Relaxed structures from a DFT study of one Ar atom in hydrogenated amorphous silicon nitride (SiN:H) with 20% H (modelled as Si44N62H26)

They can include metastable forms, forms that only their symmetry keeps from distorting, and reference structures, such as a clean host or a free molecule. Many lattices were held, and may come from another functional. Learned potentials proposed many of the starting structures, and made any amorphous part.

A cell of the film (26 H, 62 N and 44 Si atoms), relaxed in r2SCAN+rVV10:
132
Lattice="11.3956 -0.1484 0.1518 -0.1483 11.091 -0.0746 0.1514 -0.0749 10.7624" pbc="T T T"
N 1.527 4.753 0.12
N 7.643 5.66 0.213
N 1.592 10.5 0.34
Si 8.616 2.43 0.383
N 5.598 3.996 0.464
Si 3.823 7.252 0.512
N 6.023 10.242 0.46
H 2.594 10.496 0.526
N 9.828 1.223 0.552
Si 11.025 2.416 0.74
N 9.762 3.665 0.908
Si 6.644 6.909 0.959
N 7.218 1.72 1.088
H 3.609 5.938 1.121
N 0.71 7.423 1.073
Si 7.543 9.733 1.114
Si 0.723 9.271 1.241
N 10.552 9.884 1.334
Si 8.804 5.009 1.445
N 3.284 3.052 1.483
H 3.508 8.319 1.489
Si 1.706 3.867 1.594
N 7.608 8.131 1.695
N 0.708 2.432 1.884
Si 5.968 4.466 2.161
N 9.628 6.286 2.245
N 5.767 6.186 2.292
Si -0.031 6.434 2.327
N 8.067 10.766 2.441
N 7.691 4.279 2.58
N 0.624 4.848 2.553
Si 7.198 1.139 2.74
H 5.046 0.091 2.752
Si 9.765 10.362 2.812
N 5.399 1.033 2.933
Si 4.099 2.241 2.882
N 1.288 9.277 2.853
Si 8.68 7.593 2.993
H 1.683 10.177 3.107
Si 0.947 1.582 3.309
N 5.014 3.676 3.424
N 2.707 1.402 3.552
N 9.779 8.806 3.57
N 11.202 0.16 3.728
H 5.165 8.32 3.742
Si 5.813 6.992 3.853
N 0.191 7.053 3.889
Si 0.032 8.716 3.91
N 7.899 2.031 4.093
Si 0.145 4.187 4.099
Si 8.192 3.801 4.178
N 7.516 7.192 4.214
H 2.936 0.94 4.437
N 0.434 2.581 4.597
N 9.837 4.367 4.779
Si 5.295 4.357 5.009
N 1.448 4.917 4.991
N 4.887 6.09 5.073
H 7.846 6.778 5.084
N 7.003 4.398 5.305
Si 1.029 6.514 5.252
Si 10.852 10.895 5.346
N 9.298 0.028 5.449
N 0.243 9.468 5.44
Si 8.014 1.2 5.632
N 2.356 7.527 5.558
H 6.893 10.177 5.582
H 1.831 4.457 5.816
H 8.788 10.393 5.992
H 2.702 10.16 6.086
N 6.901 -0.038 6.162
Si 1.764 9.033 6.241
Si 0.571 2.423 6.292
H 4.988 2.463 6.335
N 4.628 3.424 6.324
Si 3.786 6.772 6.257
Si 10.168 4.914 6.461
N 0.199 0.767 6.664
N 11.22 6.331 6.672
H 1.97 2.612 6.765
H 4.324 0.032 6.95
N 7.798 2.437 6.906
Si 7.353 4.13 6.981
N 11.006 3.534 7.139
H 9.672 9.121 7.113
N 8.713 5.144 7.316
N 3.49 5.481 7.399
N 4.185 8.06 7.351
H 5.168 8.247 7.569
N 4.871 0.408 7.724
N 9.269 9.841 7.715
Si 6.288 10.864 7.729
Si 4.49 4.174 7.905
H 8.564 5.997 7.85
N 1.532 8.498 7.893
H 2.382 1.154 7.979
H 11.441 3.858 8.008
Si 0.144 7.4 7.966
Si 10.549 0.056 8.123
H 10.223 2.282 8.178
H 3.108 5.918 8.243
H 1.488 4.208 8.331
N 6.209 4.445 8.352
H 10.38 8.053 8.416
N 9.717 1.446 8.51
Si 8.129 1.946 8.521
N 6.551 9.29 8.513
N 2.494 0.484 8.735
Si 3.087 8.373 8.686
H 8.422 7.627 8.92
Si 8.249 9.098 8.89
N 7.107 0.735 9.083
Si 4.067 0.216 9.207
N 3.673 3.46 9.306
N 0.299 6.303 9.25
N 11.179 10.603 9.465
Si 1.945 3.586 9.557
H 10.825 5.676 9.642
N 3.999 9.606 9.572
N 8.097 3.132 9.74
Si 1.33 0.45 9.93
N 2.863 7.162 9.921
Si 6.935 4.361 10.001
Si 5.588 9.09 9.983
N 0.982 2.21 10.063
N 8.637 9.792 10.409
N 4.795 1.226 10.46
Si 1.422 6.386 10.508
Si 6.431 0.725 10.71
N 5.596 7.49 10.65
Si 4.411 2.908 10.795
Si 10.072 10.601 10.755

A cell of the film with one added Ar (1 Ar, 26 H, 62 N and 44 Si atoms), relaxed in r2SCAN+rVV10:
133
Lattice="11.4759 -0.229 0.0506 -0.2291 11.1888 0.0693 0.0506 0.0698 11.2441" pbc="T T T"
N 0.891 3.973 0.115
Si 1.268 8.44 0.078
N 10.542 1.555 0.309
H 2.899 1.754 0.272
Ar 5.346 4.063 0.314
Si 6.816 8.45 0.336
N 8.275 9.407 0.337
N 1.106 6.793 0.515
N 5.548 9.637 0.542
H 0.173 9.273 0.615
H 8.763 3.965 0.708
N 2.81 8.966 0.704
N 9.765 4.131 0.83
N 2.575 1.913 1.224
H 6.098 6.59 1.444
Si 1.487 3.232 1.544
H 5.023 1.115 1.68
N 6.619 7.43 1.679
Si 10.386 1.198 1.95
Si 8.784 9.701 2.03
Si 1.236 6.271 2.141
N 4.641 0.348 2.242
Si 5.484 10.125 2.253
N 1.97 4.691 2.362
Si 9.876 4.868 2.389
Si 2.83 8.986 2.442
N 10.264 10.641 2.363
Si 2.927 0.76 2.475
H 9.066 1.593 2.499
N 0.197 2.393 2.506
N 8.269 5.553 2.708
N 11.068 6.123 2.72
N 9.061 8.184 2.765
N 1.81 10.419 2.788
H 4.852 6.303 2.913
Si 7.717 7.152 2.92
N 7.192 10.196 2.87
H 2.72 4.652 3.049
N 2.199 7.446 2.977
N 4.487 8.96 3.087
Si 0.141 10.422 3.447
Si 10.312 7.397 3.655
N 2.457 1.821 3.79
Si 5.135 7.455 3.8
Si 0.779 2.032 4.045
N 9.737 3.987 3.959
H 4.712 0.778 4.244
Si 8.531 5.152 4.341
N 6.776 7.343 4.417
N 11.177 8.717 4.356
H 7.3 1.687 4.521
N 0.365 0.448 4.64
Si 2.533 7.231 4.635
Si 7.42 10.607 4.596
N 6.832 0.851 4.866
N 9.489 6.523 4.896
N 9.214 -0.063 4.982
H 9.721 10.432 5.056
N 4.375 0.776 5.209
H 5.42 4.838 5.209
H 7.406 4.777 5.169
N 4.158 7.079 5.152
N 0.463 3.248 5.254
N 1.746 5.867 5.32
Si 3.052 1.732 5.382
N 2.065 8.72 5.357
Si 10.279 3.575 5.529
N 3.279 3.393 5.794
Si 1.77 4.22 5.83
Si 0.457 8.809 5.885
H 2.753 9.072 6.015
N 6.996 9.548 5.953
N 8.912 2.644 6.094
Si 7.092 7.835 6.117
Si 5.724 1.115 6.152
Si 4.818 4.014 6.273
Si 0.574 0.387 6.369
Si 9.207 0.979 6.35
Si 9.907 6.416 6.539
N 2.042 1.174 6.641
N 5.979 2.775 6.628
Si 4.327 6.797 6.832
N -0.039 7.406 6.779
N 10.319 4.739 6.885
Si 1.375 6.46 6.909
Si 7.618 3.291 7.109
H 7.503 4.756 7.136
N 8.44 7.16 7.063
N 0.336 9.986 7.081
N 10.711 0.895 7.178
N 5.784 7.558 7.34
N 5.497 -0.002 7.505
N 7.962 0.615 7.452
N 1.43 4.743 7.537
N 4.315 5.16 7.482
N 2.786 7.308 7.497
Si 6.801 10.382 7.48
H 2.26 1.477 7.586
H 8.216 7.164 8.059
Si 11.188 4.297 8.373
Si 2.98 4.797 8.551
H 4.362 1.972 8.696
N 7.961 2.908 8.759
Si 0.22 9.733 8.812
Si 10.784 1.065 8.884
N 7.176 9.455 8.896
Si 5.042 0.709 9.032
Si 5.964 8.148 8.966
Si 7.912 1.244 9.076
H 3.108 3.453 9.129
N 10.889 2.785 9.229
Si 2.811 7.643 9.159
N 0.597 0.208 9.307
N 10.126 8.96 9.388
H 7.672 3.586 9.455
H 10.077 7.946 9.536
N 9.299 0.358 9.622
N 11.236 5.423 9.581
N 4.323 8.397 9.586
N 1.439 8.675 9.586
N 2.612 5.969 9.752
H 2.771 11.104 9.817
Si 8.723 9.837 9.891
N 6.494 0.924 9.963
N 3.737 11.065 10.153
H 0.771 0.301 10.312
N 6.774 7.371 10.266
Si 1.075 5.629 10.578
H 6.406 6.479 10.591
H 6.538 0.246 10.73
Si 4.12 9.558 10.901
H 9.946 1.057 10.986
Si 10.855 3.235 10.97

A cell of the film with one added Ar (1 Ar, 26 H, 62 N and 44 Si atoms), relaxed in r2SCAN+rVV10:
133
Lattice="11.4759 -0.229 0.0506 -0.2291 11.1888 0.0693 0.0506 0.0698 11.2441" pbc="T T T"
N 0.89 3.974 0.116
Si 1.268 8.442 0.08
N 10.536 1.557 0.311
H 2.9 1.758 0.269
Si 6.816 8.448 0.334
N 8.276 9.405 0.337
N 1.103 6.796 0.517
N 5.549 9.634 0.541
H 0.173 9.278 0.615
H 8.768 3.956 0.721
N 2.81 8.967 0.705
N 9.77 4.131 0.835
N 2.571 1.91 1.22
Si 1.488 3.232 1.544
H 6.087 6.597 1.452
H 4.996 1.076 1.621
N 6.623 7.429 1.678
Si 10.384 1.2 1.953
Si 8.783 9.703 2.03
Si 1.238 6.273 2.143
N 4.63 0.333 2.222
Si 5.482 10.12 2.252
N 1.971 4.692 2.363
Si 9.882 4.872 2.392
Si 2.831 8.989 2.443
N 10.262 10.644 2.364
Si 2.922 0.757 2.47
H 9.066 1.596 2.507
N 0.198 2.395 2.506
Ar 5.627 3.505 2.459
N 8.28 5.561 2.71
N 11.071 6.126 2.725
N 9.061 8.188 2.768
N 1.804 10.418 2.788
H 4.844 6.317 2.911
Si 7.719 7.154 2.922
N 7.191 10.195 2.869
H 2.726 4.654 3.044
N 2.201 7.448 2.979
N 4.487 8.961 3.091
Si 0.138 10.423 3.449
Si 10.312 7.399 3.658
N 2.457 1.822 3.786
Si 5.133 7.458 3.806
Si 0.78 2.034 4.044
N 9.74 3.989 3.96
H 4.721 0.794 4.235
Si 8.534 5.154 4.341
N 6.776 7.341 4.417
N 11.176 8.72 4.36
H 7.307 1.685 4.519
N 0.365 0.451 4.641
Si 2.531 7.233 4.637
Si 7.422 10.604 4.596
N 6.838 0.851 4.865
N 9.489 6.525 4.9
N 9.216 -0.07 4.984
H 9.72 10.422 5.062
N 4.381 0.783 5.199
H 7.402 4.773 5.158
H 5.434 4.86 5.239
N 4.156 7.077 5.156
N 0.466 3.25 5.254
N 1.744 5.869 5.322
Si 3.056 1.737 5.375
N 2.066 8.722 5.358
Si 10.282 3.576 5.529
N 3.285 3.399 5.786
Si 1.773 4.222 5.83
Si 0.458 8.811 5.888
H 2.754 9.072 6.018
N 6.995 9.546 5.952
Si 5.727 1.116 6.148
N 8.916 2.642 6.092
Si 7.091 7.833 6.118
Si 9.21 0.976 6.349
Si 4.822 4.019 6.28
Si 0.578 0.391 6.369
Si 9.907 6.417 6.542
N 2.048 1.177 6.636
N 5.982 2.776 6.626
Si 4.325 6.794 6.836
N -0.04 7.408 6.783
N 10.32 4.739 6.886
Si 1.374 6.46 6.912
Si 7.622 3.291 7.105
H 7.507 4.756 7.131
N 8.439 7.158 7.066
N 0.339 9.99 7.082
N 10.714 0.896 7.179
N 5.783 7.556 7.34
N 5.497 -0.001 7.5
N 7.963 0.614 7.451
N 1.431 4.742 7.539
N 4.312 5.158 7.492
N 2.784 7.308 7.499
Si 6.801 10.382 7.478
H 2.273 1.474 7.582
H 8.213 7.162 8.061
Si 11.188 4.297 8.375
Si 2.977 4.796 8.557
H 4.356 1.968 8.686
N 7.964 2.908 8.756
Si 0.221 9.735 8.813
Si 10.785 1.067 8.885
N 7.174 9.455 8.896
Si 5.04 0.709 9.027
Si 5.961 8.15 8.965
Si 7.912 1.245 9.073
H 3.104 3.453 9.137
N 10.889 2.786 9.231
Si 2.808 7.644 9.161
N 0.598 0.21 9.309
N 10.125 8.961 9.387
H 7.675 3.587 9.451
H 10.078 7.948 9.534
N 9.299 0.359 9.622
N 11.236 5.426 9.58
N 4.321 8.398 9.585
N 1.438 8.677 9.587
N 2.611 5.971 9.756
H 2.771 11.106 9.819
Si 8.723 9.838 9.891
N 6.492 0.929 9.959
N 3.738 11.064 10.15
H 0.774 0.303 10.313
N 6.768 7.368 10.265
Si 1.073 5.631 10.581
H 6.385 6.481 10.588
H 6.535 0.25 10.726
Si 4.119 9.558 10.901
H 9.943 1.057 10.987
Si 10.855 3.235 10.973

A cell of the film with one added Ar (1 Ar, 26 H, 62 N and 44 Si atoms), relaxed in r2SCAN+rVV10:
133
Lattice="11.4759 -0.229 0.0506 -0.2291 11.1888 0.0693 0.0506 0.0698 11.2441" pbc="T T T"
N 0.944 3.874 0.13
Si 1.248 8.35 0.091
Ar 1.127 0.163 0.307
N 10.259 1.735 0.334
Si 6.802 8.438 0.34
N 8.255 9.402 0.332
H 3.099 1.912 0.436
N 1.149 6.699 0.519
N 5.527 9.617 0.552
N 2.78 8.929 0.713
H 0.088 9.012 0.709
H 8.822 3.86 0.811
N 9.78 4.22 0.85
N 2.805 2.076 1.397
H 6.104 6.566 1.444
Si 1.521 3.229 1.601
N 6.597 7.42 1.684
H 5.087 1.134 1.811
Si 10.308 1.268 1.958
Si 8.768 9.712 2.025
Si 1.221 6.26 2.17
N 4.678 0.339 2.308
Si 5.474 10.101 2.264
N 10.219 10.678 2.349
N 1.923 4.691 2.443
Si 9.862 4.908 2.399
N 0.228 2.337 2.483
Si 2.815 8.984 2.456
Si 2.986 0.793 2.566
H 9.082 1.651 2.693
N 8.248 5.565 2.725
N 11.052 6.155 2.718
N 9.035 8.194 2.762
H 4.842 6.281 2.917
Si 7.698 7.159 2.926
N 7.168 10.181 2.861
N 1.846 10.433 2.853
H 2.749 4.675 3.038
N 2.19 7.44 2.981
N 4.474 8.94 3.091
Si 0.127 10.436 3.434
Si 10.287 7.409 3.643
Si 5.125 7.438 3.798
N 2.434 1.808 3.868
N 9.732 4.016 3.966
Si 0.753 2.007 4.055
H 4.659 0.709 4.315
N 11.172 8.712 4.312
H 7.137 1.65 4.435
Si 8.514 5.166 4.352
N 6.762 7.339 4.421
N 0.325 0.431 4.639
Si 2.536 7.208 4.629
Si 7.378 10.578 4.585
N 9.159 -0.066 4.932
N 6.777 0.808 4.879
N 9.475 6.54 4.902
H 9.702 10.472 5.007
H 5.362 4.766 5.17
H 7.395 4.801 5.193
N 4.156 7.059 5.153
N 4.324 0.738 5.28
N 0.423 3.231 5.258
N 1.749 5.841 5.306
N 2.048 8.676 5.364
Si 3.003 1.696 5.453
Si 10.239 3.563 5.529
Si 1.733 4.199 5.82
Si 0.425 8.764 5.832
N 3.229 3.354 5.869
H 2.717 9.041 6.034
N 6.982 9.528 5.959
N 8.836 2.659 6.055
Si 7.083 7.818 6.123
Si 5.695 1.081 6.189
Si 9.112 0.987 6.28
Si 4.785 3.978 6.275
Si 0.497 0.352 6.379
Si 9.889 6.395 6.541
N 1.97 1.137 6.684
N 5.941 2.745 6.653
Si 4.323 6.781 6.831
N -0.048 7.367 6.772
N 10.286 4.715 6.902
Si 1.38 6.452 6.88
N 0.237 9.921 7.011
N 10.608 0.897 7.081
Si 7.576 3.285 7.113
N 8.426 7.136 7.075
H 7.439 4.747 7.156
N 5.776 7.538 7.346
N 7.906 0.617 7.433
N 5.47 -0.052 7.529
N 1.396 4.75 7.531
N 4.307 5.146 7.472
N 2.782 7.292 7.495
Si 6.783 10.357 7.485
H 2.096 1.587 7.584
H 8.193 7.122 8.068
Si 11.185 4.218 8.355
Si 2.963 4.765 8.516
H 4.361 1.934 8.719
Si 0.19 9.679 8.744
Si 10.726 1.037 8.78
N 7.967 2.892 8.752
N 7.165 9.432 8.899
N 0.558 0.192 9.014
Si 5.952 8.123 8.973
Si 5.046 0.673 9.05
Si 7.905 1.229 9.068
H 3.08 3.414 9.081
N 10.929 2.703 9.177
Si 2.795 7.607 9.159
H 1.377 0.589 9.441
N 10.119 8.943 9.405
H 7.743 3.578 9.464
N 9.299 0.32 9.575
H 10.086 7.944 9.626
N 4.306 8.348 9.603
N 1.407 8.636 9.585
N 11.19 5.165 9.73
N 2.59 5.926 9.723
H 2.843 10.884 9.652
Si 8.708 9.819 9.888
N 6.497 0.906 9.975
N 3.732 11.003 10.139
N 6.769 7.352 10.274
Si 1.128 5.519 10.619
H 6.415 6.456 10.6
H 6.552 0.229 10.742
Si 10.841 3.347 10.904
Si 4.105 9.509 10.919
H 9.91 1.102 10.957

A cell of the film with one added Ar (1 Ar, 26 H, 62 N and 44 Si atoms), relaxed in r2SCAN+rVV10:
133
Lattice="11.4759 -0.229 0.0506 -0.2291 11.1888 0.0693 0.0506 0.0698 11.2441" pbc="T T T"
N 0.936 3.974 0.118
Si 1.266 8.443 0.079
N 10.646 1.502 0.297
H 2.929 1.77 0.288
Si 6.795 8.499 0.34
N 8.254 9.473 0.339
N 1.136 6.792 0.517
H 0.155 9.255 0.621
N 5.53 9.676 0.552
N 2.802 8.992 0.703
H 8.827 3.739 0.833
N 9.813 4.005 0.907
N 2.604 1.929 1.239
H 6.096 6.634 1.447
Si 1.516 3.241 1.56
H 5.032 1.142 1.71
N 6.628 7.466 1.684
Si 10.423 1.195 1.941
Si 8.783 9.725 2.037
Si 1.249 6.279 2.146
N 4.652 0.371 2.268
Si 5.484 10.149 2.266
H 9.083 1.599 2.435
N 1.983 4.702 2.381
Si 9.897 4.851 2.417
Si 2.833 9.002 2.443
N 10.273 10.648 2.378
Si 2.937 0.775 2.49
N 0.218 2.399 2.515
N 8.286 5.563 2.714
N 11.077 6.126 2.721
N 9.066 8.205 2.774
N 1.817 10.435 2.795
H 4.864 6.321 2.911
Si 7.726 7.166 2.922
N 7.195 10.216 2.879
N 2.206 7.461 2.978
H 2.742 4.67 3.059
N 4.49 8.977 3.09
Si 0.151 10.432 3.456
Si 10.32 7.409 3.656
N 2.467 1.834 3.801
Si 5.143 7.473 3.8
N 9.742 3.998 3.98
Si 0.79 2.044 4.055
H 4.72 0.794 4.253
Si 8.537 5.17 4.35
N 6.784 7.36 4.42
N 11.188 8.726 4.36
H 7.32 1.709 4.539
N 0.377 0.46 4.648
Si 2.538 7.247 4.636
Si 7.43 10.63 4.601
N 6.841 0.875 4.872
N 9.5 6.539 4.902
N 9.222 -0.032 4.982
N 4.164 7.091 5.149
H 9.735 10.47 5.05
N 4.384 0.79 5.219
H 7.411 4.795 5.174
H 5.441 4.859 5.197
N 0.475 3.264 5.259
N 1.746 5.887 5.32
Si 3.067 1.753 5.389
N 2.077 8.738 5.353
Si 10.294 3.59 5.544
N 3.299 3.417 5.781
Si 1.788 4.238 5.824
Si 0.472 8.826 5.888
H 2.765 9.091 6.011
N 7.014 9.57 5.959
N 8.926 2.665 6.109
Si 7.096 7.856 6.121
Si 5.733 1.139 6.157
Si 4.836 4.04 6.261
Si 0.592 0.407 6.374
Si 9.217 0.999 6.358
Si 9.917 6.429 6.545
N 2.051 1.209 6.649
N 5.992 2.799 6.628
Si 4.331 6.821 6.83
N -0.034 7.427 6.787
N 10.343 4.754 6.895
Si 1.377 6.47 6.915
Si 7.628 3.318 7.113
H 7.513 4.781 7.133
N 8.436 7.156 7.07
N 0.374 10.007 7.08
N 10.723 0.906 7.182
N 5.78 7.596 7.34
N 5.507 0.024 7.512
N 7.971 0.643 7.461
N 1.46 4.748 7.531
N 4.337 5.184 7.472
N 2.787 7.324 7.495
Si 6.811 10.411 7.483
H 2.264 1.519 7.593
H 8.176 7.11 8.056
Si 11.227 4.299 8.375
Si 3.011 4.819 8.546
H 4.369 2.001 8.678
N 7.972 2.946 8.764
Si 0.231 9.769 8.807
Si 10.793 1.083 8.886
N 7.173 9.487 8.902
Si 5.045 0.743 9.034
Si 5.938 8.202 8.963
Si 7.918 1.284 9.082
H 3.142 3.479 9.131
N 10.913 2.797 9.238
Si 2.81 7.673 9.155
N 0.612 0.234 9.31
H 10.001 8.029 9.271
N 10.105 9.042 9.312
H 7.675 3.623 9.459
N 9.301 0.405 9.635
N 11.319 5.431 9.56
N 4.299 8.467 9.566
N 1.426 8.688 9.587
N 2.662 5.991 9.755
H 2.769 11.162 9.821
Si 8.713 9.887 9.888
N 6.496 0.965 9.966
N 3.732 11.118 10.163
H 0.793 0.336 10.312
N 6.696 7.42 10.279
Si 1.131 5.627 10.579
H 6.3 6.542 10.604
H 6.54 0.297 10.741
Si 4.104 9.603 10.903
H 10.023 1.023 10.985
Si 10.913 3.197 10.991
Ar 9.435 6.785 11.227

A cell of the film (26 H, 62 N and 44 Si atoms), relaxed in r2SCAN+rVV10:
132
Lattice="11.4759 -0.229 0.0506 -0.2291 11.1888 0.0693 0.0506 0.0698 11.2441" pbc="T T T"
N 0.892 3.973 0.116
Si 1.268 8.44 0.079
N 10.541 1.556 0.31
H 2.91 1.762 0.276
Si 6.814 8.451 0.336
N 8.275 9.405 0.338
N 1.105 6.794 0.516
N 5.548 9.637 0.543
H 0.172 9.274 0.616
H 8.765 3.955 0.716
N 2.81 8.966 0.704
N 9.767 4.13 0.832
N 2.579 1.916 1.226
Si 1.489 3.233 1.545
H 6.089 6.595 1.451
H 5.022 1.113 1.677
N 6.62 7.43 1.679
Si 10.387 1.197 1.951
Si 8.784 9.701 2.031
Si 1.235 6.272 2.142
N 4.641 0.348 2.241
Si 5.484 10.125 2.254
N 1.968 4.692 2.366
Si 9.877 4.869 2.39
Si 2.83 8.987 2.443
N 10.264 10.641 2.363
Si 2.928 0.761 2.476
H 9.068 1.593 2.502
N 0.199 2.392 2.506
N 8.269 5.553 2.709
N 11.067 6.124 2.721
N 9.06 8.184 2.766
N 1.81 10.42 2.788
H 4.851 6.304 2.914
Si 7.717 7.151 2.921
N 7.192 10.195 2.87
H 2.727 4.655 3.042
N 2.199 7.447 2.978
N 4.487 8.961 3.088
Si 0.141 10.422 3.448
Si 10.312 7.397 3.656
N 2.457 1.82 3.792
Si 5.134 7.456 3.802
Si 0.78 2.032 4.046
N 9.738 3.987 3.96
H 4.713 0.781 4.244
Si 8.531 5.152 4.342
N 6.776 7.342 4.417
N 11.177 8.717 4.357
H 7.3 1.686 4.521
N 0.365 0.448 4.641
Si 2.531 7.232 4.636
Si 7.421 10.606 4.597
N 6.833 0.85 4.866
N 9.489 6.523 4.897
N 9.214 -0.065 4.982
H 9.721 10.431 5.057
N 4.375 0.776 5.21
H 5.422 4.838 5.211
H 7.406 4.777 5.169
N 4.157 7.08 5.153
N 0.463 3.248 5.255
N 1.746 5.867 5.321
Si 3.052 1.731 5.383
N 2.065 8.72 5.358
Si 10.28 3.575 5.529
N 3.279 3.393 5.795
Si 1.771 4.22 5.83
Si 0.457 8.809 5.886
H 2.753 9.073 6.017
N 6.997 9.546 5.953
N 8.913 2.643 6.094
Si 7.092 7.833 6.117
Si 5.724 1.114 6.152
Si 4.819 4.014 6.274
Si 0.574 0.387 6.37
Si 9.207 0.977 6.35
Si 9.907 6.416 6.54
N 2.042 1.173 6.642
N 5.98 2.774 6.628
Si 4.326 6.797 6.833
N -0.04 7.406 6.78
N 10.319 4.738 6.886
Si 1.375 6.459 6.91
Si 7.619 3.291 7.108
H 7.503 4.755 7.136
N 8.439 7.158 7.065
N 0.335 9.986 7.082
N 10.711 0.894 7.179
N 5.783 7.558 7.34
N 5.497 -0.004 7.504
N 7.962 0.614 7.452
N 1.43 4.743 7.538
N 4.315 5.16 7.483
N 2.785 7.308 7.498
Si 6.802 10.38 7.48
H 2.262 1.474 7.588
H 8.215 7.163 8.06
Si 11.188 4.296 8.374
Si 2.98 4.797 8.552
H 4.356 1.967 8.687
N 7.964 2.907 8.758
Si 0.22 9.733 8.813
Si 10.784 1.065 8.885
N 7.176 9.454 8.897
Si 5.04 0.708 9.029
Si 5.962 8.149 8.966
Si 7.912 1.244 9.075
H 3.11 3.454 9.13
N 10.89 2.785 9.229
Si 2.81 7.644 9.16
N 0.596 0.208 9.308
N 10.125 8.959 9.389
H 7.674 3.585 9.454
H 10.077 7.946 9.537
N 9.298 0.357 9.623
N 11.237 5.423 9.582
N 4.322 8.399 9.586
N 1.438 8.675 9.586
N 2.613 5.97 9.753
H 2.77 11.107 9.82
Si 8.723 9.836 9.892
N 6.492 0.928 9.961
N 3.736 11.065 10.152
H 0.772 0.301 10.312
N 6.769 7.369 10.268
Si 1.076 5.629 10.579
H 6.398 6.48 10.594
H 6.534 0.252 10.729
Si 4.119 9.559 10.901
H 9.945 1.058 10.987
Si 10.857 3.235 10.971

A cell of the film (26 H, 62 N and 44 Si atoms), relaxed in r2SCAN+rVV10:
132
Lattice="11.0636 -0.2972 -0.3035 -0.2843 11.68 0.162 -0.305 0.1654 11.3436" pbc="T T T"
N 9.342 0.932 0.161
Si 2.922 8.095 0.376
N 4.601 8.727 0.384
N 6.303 4.747 0.59
N 1.025 0.401 0.708
N 1.395 5.24 0.726
N 6.463 0.119 0.807
Si 4.861 1.002 0.913
N 10.384 3.436 0.983
Si 0.958 3.626 0.99
Si 1.731 10.702 1.012
Si 6.761 3.103 1.125
H 9.927 4.33 1.112
H 5.554 5.141 1.165
Si 10.512 8.125 1.225
H 9.159 8.663 1.424
Si 9.584 2.042 1.468
N 3.331 11.519 1.471
H 7.074 9.112 1.668
H 8.984 10.579 1.826
N 2.355 7.457 1.98
N 0.56 9.682 1.996
N 5.496 2.283 2.052
N 1.94 2.716 2.117
N 8.168 2.752 2.127
N 10.64 6.643 2.092
Si 4.939 8.765 2.113
Si 1.151 6.185 2.157
Si 1.194 1.162 2.297
N 6.457 9.421 2.434
H 7.73 5.386 2.499
Si 6.796 11.116 2.47
N 8.46 11.127 2.506
N 10.693 1.23 2.579
H 4.969 7.356 2.586
H 3.76 4.287 3.207
N 3.711 9.501 3.188
Si 3.271 11.201 3.154
N 8.389 5.219 3.265
H 7.835 8.199 3.257
Si 2.41 3.716 3.436
Si 9.508 6.499 3.44
Si 9.823 0.101 3.487
N 1.275 5.052 3.51
N 1.593 11.557 3.489
Si 2.65 8.174 3.577
Si 0.603 10.141 3.64
Si 5.83 1.742 3.697
Si 8.47 3.552 3.706
N 6.749 0.254 3.781
N 4.278 0.757 3.845
N 8.687 7.954 3.773
N 10.292 10.344 4.148
H 3.281 7.154 4.438
N 1.246 8.761 4.445
N 7.208 2.801 4.589
N 10.027 3.463 4.586
N 10.552 6.231 4.769
Si 9.141 9.222 4.814
N 9.221 0.784 4.945
N 2.369 2.751 4.872
Si 0.223 5.009 4.932
Si 3.569 1.531 5.133
Si 7.681 -0.01 5.234
H 6.905 9.417 5.236
H 4.847 3.481 5.29
N 5.018 2.477 5.38
N 7.733 9.986 5.42
Si 9.978 2.147 5.745
Si 0.31 7.914 5.667
N 10.131 8.598 6.061
Si 6.612 2.357 6.166
N 1.259 4.842 6.313
Si 1.835 3.249 6.446
H -0.089 11.542 6.467
N 3.288 0.627 6.551
N 6.857 0.632 6.65
H 2.553 11.395 6.7
H 9.024 2.449 6.846
H 1.82 9.989 6.85
N 0.468 2.286 6.872
N 1.377 7.508 6.897
H 6.8 3.309 7.263
N 3.264 3.18 7.472
Si 10.158 9.566 7.486
N -0.244 11.426 7.468
Si 1.562 5.976 7.565
H 7.864 9.184 7.64
Si 1.699 8.897 7.827
Si 3.525 1.505 7.987
N 3.268 5.983 8.04
Si 0.55 1.142 8.182
N 8.609 9.525 8.241
H 4.726 9.739 8.242
Si 6.319 0.063 8.329
N 5.16 1.387 8.645
Si 3.692 4.429 8.59
N 3.171 8.719 8.645
H 9.512 1.064 8.747
N 0.313 9.179 8.796
N 5.427 10.101 8.892
N 2.124 1.33 9.023
N 10.466 1.107 9.118
N 0.677 5.754 9.053
H -0.22 6.235 9.085
Si 3.651 7.171 9.229
N 5.273 4.251 9.254
H 3.144 9.429 9.39
N 7.598 0.031 9.53
N 5.292 7.152 9.791
Si 8.223 10.159 9.777
Si 5.334 2.619 9.906
N 2.672 4.211 9.938
H 7.448 5.658 9.89
H 0.141 2.952 10.218
Si 6.018 5.538 10.236
Si 2.378 2.54 10.318
Si 5.535 8.883 10.321
Si 0.037 9.417 10.43
Si 1.701 5.544 10.465
N 9.835 10.357 10.455
N 2.637 6.969 10.612
Si 10.408 0.362 10.703
H 10.571 6.839 10.744
N 7.183 9.136 10.752
N 3.975 2.127 10.933
N 6.725 2.508 10.884
N 10.369 7.814 10.924
Si 7.394 0.904 11.025
N 0.835 2.871 10.966
H 7.681 8.316 11.102
N 1.648 9.677 11.139
